Relaxed structures from a DFT study of F on O's site in amorphous In-Zn oxide (In:Zn = 1:1)

They can include metastable forms and reference structures, such as a clean host or a free molecule. Learned potentials proposed many of the starting structures, and made any amorphous part.

A periodic cell (FIn36O89Zn36, charge +1), relaxed in r2SCAN:
162
Lattice="12.7562 0 0 0 12.7562 0 0 0 12.7562" pbc="T T T"
In 8.433 6.008 0.149
O 0.478 7.099 0.131
In 4.662 7.692 0.289
O 10.91 12.353 0.341
In 8.996 0.873 0.365
O 2.123 3.839 0.538
O 6.875 1.572 0.67
O 6.903 7.299 0.782
O 3.909 11.144 0.778
O 3.502 1.106 0.868
Zn 4.103 4.409 0.889
O 10.381 6.206 1.026
In 5.484 12.67 0.989
In 10.882 4.174 1.249
In 11.085 10.384 1.18
In 2.067 12.293 1.164
O 10.397 2.156 1.29
O 3.639 6.158 1.295
O 9.163 9.515 1.304
O 0.536 10.633 1.337
O 6.64 10.872 1.272
O 8.149 4.431 1.516
Zn 11.818 0.794 1.576
O 0.862 1.301 1.936
Zn 6.84 3.07 1.909
In 0.182 6.842 2.238
O 8.655 0.265 2.304
O 4.874 8.315 2.304
Zn 4.989 10.223 2.287
O 4.959 3.432 2.413
O 12.704 4.703 2.393
O 11.731 8.524 2.385
In 1.609 3.408 2.49
Zn 3.987 1.766 2.687
In 8.266 11.036 2.675
O 1.811 8.013 2.813
In 6.746 7.457 2.907
O 5.111 0.274 3.121
In 3.474 6.913 3.246
In 0.985 9.826 3.179
In 9.814 8.549 3.284
O 10.351 10.659 3.263
In 9.735 1.684 3.448
O 10.339 3.778 3.404
Zn 8.673 4.802 3.39
O 8.694 6.744 3.409
O 2.059 11.746 3.361
O 11.51 0.443 3.606
O 7.677 9.226 3.59
O 7.613 2.453 3.664
O 2.624 4.808 3.948
O 5.388 6.084 3.934
Zn 6.76 0.637 4.024
O 2.548 2.061 3.983
In 0.812 0.741 4.089
Zn 4.617 4.286 4.115
O 4.92 10.353 4.192
Zn 3.813 11.857 4.372
In 11.928 4.568 4.466
O 0.013 6.485 4.524
O 7.69 11.805 4.631
Zn 11.302 11.473 4.713
O 12.69 9.745 4.937
O 0.187 2.752 5.017
In 6.64 9.959 5.337
O 8.454 4.857 5.448
Zn 8.705 6.825 5.442
O 3.267 7.57 5.491
O 10.064 8.264 5.51
O 9.527 1.62 5.632
Zn 5.172 6.983 5.639
Zn 11.974 7.985 5.561
In 7.769 2.916 5.707
In 2.227 3.401 5.74
O 6.97 7.802 5.72
Zn 1.636 6.605 5.795
O 4.496 3.445 5.945
O 0.478 12.389 5.881
O 6.681 1.12 6.074
O 3.654 12.706 6.12
Zn 4.759 1.505 6.291
Zn 11.343 2.274 6.255
Zn 1.072 10.464 6.265
O 11.181 4.295 6.43
O 10.475 11.433 6.481
In 8.582 12.464 6.454
O 1.697 5.041 6.94
Zn 1.928 0.327 6.994
Zn 9.77 9.575 7.005
O 8.024 10.427 6.982
Zn 3.736 8.683 7.12
O 5.341 9.866 7.069
O 12.708 7.166 7.221
Zn 9.487 4.569 7.326
O 2.675 10.35 7.256
O 2.016 2.215 7.521
Zn 12.49 5.247 7.491
O 5.333 6.467 7.471
Zn 7.219 7.017 7.494
O 7.131 3.421 7.659
In 5.326 4.458 7.775
O 11.461 1.317 7.889
O 8.951 6.3 7.887
O 0.016 10.066 7.938
In 4.403 11.574 7.979
In 11.898 11.969 7.964
Zn 6.726 1.558 8.25
O 4.856 0.978 8.309
Zn 6.879 9.844 8.399
O 8.265 0.389 8.495
O 1.026 12.691 8.737
Zn 1.951 4.751 8.909
In 12.146 8.255 8.9
O 10.172 9.025 8.92
Zn 3.458 2.09 8.991
O 9.642 3.455 9.037
O 12.721 4.087 9.045
O 3.698 8.19 9.042
Zn 1.796 10.157 8.991
In 0.388 2.021 9.122
O 3.773 4.006 9.073
O 7.288 8.123 9.149
In 9.976 1.32 9.508
O 5.929 11.107 9.459
Zn 7.884 4.198 9.725
O 6.26 5.277 9.688
In 9.178 7.212 9.761
In 5.489 7.367 9.773
O 3.228 11.253 9.855
O 10.941 11.979 9.867
F 6.65 2.527 10.118
O 11.284 6.672 10.151
O 0.952 8.853 10.198
In 11.057 4.39 10.395
In 7.39 12.224 10.416
Zn 2.033 12.637 10.446
O 2.223 1.818 10.486
Zn 10.201 10.301 10.535
O 1.732 5.635 10.564
In 2.53 7.481 10.646
O 11.713 1.796 10.686
Zn 4.691 4.654 10.728
O 9.004 5.164 11.032
O 8.653 0.988 11.14
O 4.38 6.499 11.311
O 8.464 10.682 11.258
In 4.508 10.664 11.404
Zn 11.956 12.718 11.442
O 5.611 12.666 11.607
O 5.742 8.988 11.655
Zn 5.883 1.917 11.798
O 9.087 7.808 11.76
O 1.044 11.937 11.935
O 11.542 9.495 11.992
O 4.626 3.339 12.081
O 2.966 8.98 12.099
Zn 2.835 2.354 12.231
O 11.946 4.428 12.224
In 11.235 7.353 12.224
In 0.949 9.672 12.209
Zn 0.996 5.162 12.284
In 7.67 9.276 12.594

A periodic cell (FIn36O89Zn36, charge +1), relaxed in HSE06:
162
Lattice="12.7562 0 0 0 12.7562 0 0 0 12.7562" pbc="T T T"
In 8.426 5.996 0.147
O 0.444 7.032 0.182
In 4.724 7.722 0.224
In 8.992 0.875 0.381
O 10.914 12.341 0.363
O 2.133 3.854 0.578
O 6.869 1.587 0.687
O 6.93 7.317 0.756
O 3.911 11.176 0.787
O 3.495 1.111 0.881
Zn 4.101 4.426 0.905
O 10.368 6.129 0.983
In 5.485 12.695 0.995
In 10.946 4.146 1.219
In 11.096 10.38 1.194
In 2.077 12.294 1.18
O 10.389 2.162 1.283
O 3.711 6.21 1.258
O 9.164 9.553 1.322
O 0.549 10.617 1.348
O 6.668 10.948 1.317
O 8.031 4.488 1.538
Zn 11.802 0.789 1.597
O 0.858 1.29 1.944
Zn 6.799 3.078 1.938
O 4.936 8.366 2.242
O 8.682 0.271 2.312
In 0.18 6.83 2.269
Zn 5.04 10.266 2.295
O 4.912 3.452 2.447
O 12.706 4.68 2.405
O 11.701 8.489 2.357
In 1.595 3.402 2.504
Zn 3.984 1.765 2.699
In 8.289 11.051 2.699
In 6.788 7.478 2.857
O 1.801 7.994 2.866
O 5.11 0.282 3.134
In 3.566 7.032 3.165
In 0.999 9.825 3.183
In 9.833 8.579 3.317
O 10.377 10.665 3.274
In 9.728 1.696 3.449
O 10.331 3.776 3.378
Zn 8.68 4.82 3.36
O 8.718 6.769 3.377
O 2.058 11.743 3.363
O 11.503 0.465 3.618
O 7.688 9.234 3.599
O 7.611 2.448 3.674
O 5.413 6.123 3.887
Zn 6.764 0.63 4.04
O 2.523 2.093 3.972
O 2.579 4.869 4.018
In 0.806 0.741 4.08
Zn 4.57 4.348 4.128
O 4.933 10.351 4.205
Zn 3.816 11.848 4.386
In 11.902 4.53 4.467
O 12.748 6.438 4.514
O 7.705 11.803 4.649
Zn 11.308 11.491 4.735
O 12.706 9.706 4.922
O 0.183 2.738 5.017
In 6.648 9.962 5.347
O 8.47 4.861 5.444
Zn 8.715 6.831 5.386
O 3.328 7.556 5.42
Zn 1.805 6.351 5.452
O 10.084 8.256 5.507
O 9.523 1.612 5.626
Zn 5.219 6.994 5.615
Zn 12.013 7.941 5.608
In 7.791 2.915 5.7
O 7.006 7.814 5.739
In 2.205 3.348 5.775
O 4.464 3.432 5.941
O 0.467 12.389 5.855
O 6.691 1.123 6.076
O 3.644 12.704 6.131
Zn 4.768 1.491 6.295
Zn 11.339 2.246 6.268
Zn 1.02 10.462 6.281
O 11.182 4.261 6.425
O 10.471 11.438 6.501
In 8.582 12.456 6.474
O 1.681 5.039 6.894
Zn 1.907 0.295 7.005
Zn 3.678 8.71 7.043
Zn 9.763 9.566 7.007
O 8.014 10.422 6.992
O 5.32 9.865 7.064
Zn 9.511 4.574 7.331
O 12.547 7.153 7.3
O 2.649 10.376 7.253
O 5.397 6.392 7.421
O 1.987 2.186 7.536
Zn 12.497 5.253 7.462
Zn 7.283 6.997 7.477
O 7.138 3.402 7.632
In 5.322 4.395 7.759
O 11.459 1.305 7.911
O 8.951 6.252 7.984
O 12.738 10.07 7.954
In 4.404 11.571 7.985
In 11.872 11.966 8.004
Zn 6.735 1.543 8.243
O 4.849 0.987 8.305
Zn 6.853 9.826 8.409
O 8.287 0.395 8.505
O 1.009 12.675 8.75
Zn 1.933 4.783 8.891
O 3.64 8.104 8.941
In 12.113 8.26 8.944
O 10.143 9.017 8.945
Zn 3.439 2.091 8.992
O 3.747 4.01 9.042
O 12.726 4.092 9.044
Zn 1.771 10.177 8.984
In 0.376 2.023 9.142
O 9.663 3.457 9.072
O 7.234 8.089 9.156
O 5.945 11.15 9.431
In 9.982 1.33 9.537
In 5.422 7.233 9.56
Zn 7.887 4.204 9.716
O 6.216 5.2 9.652
In 9.153 7.226 9.81
O 3.238 11.25 9.861
O 10.93 11.964 9.885
F 6.683 2.498 10.122
O 11.266 6.69 10.222
O 0.942 8.866 10.202
In 11.055 4.455 10.383
In 7.391 12.227 10.428
Zn 2.031 12.637 10.449
O 2.222 1.813 10.499
Zn 10.182 10.296 10.546
O 1.785 5.653 10.572
In 2.54 7.514 10.628
O 11.73 1.749 10.686
Zn 4.63 4.665 10.722
O 8.971 5.194 11.03
O 8.667 0.963 11.163
O 4.42 6.557 11.243
O 8.452 10.689 11.259
In 4.506 10.713 11.43
Zn 11.947 12.698 11.458
O 5.619 12.681 11.618
Zn 5.892 1.944 11.808
O 9.1 7.832 11.793
O 5.755 9.116 11.755
O 11.564 9.496 12.02
O 1.06 11.936 11.953
O 4.616 3.357 12.082
O 2.948 8.993 12.082
Zn 2.832 2.368 12.25
O 11.973 4.344 12.186
In 0.959 9.716 12.194
Zn 0.989 5.165 12.269
In 11.227 7.376 12.274
In 7.687 9.304 12.611
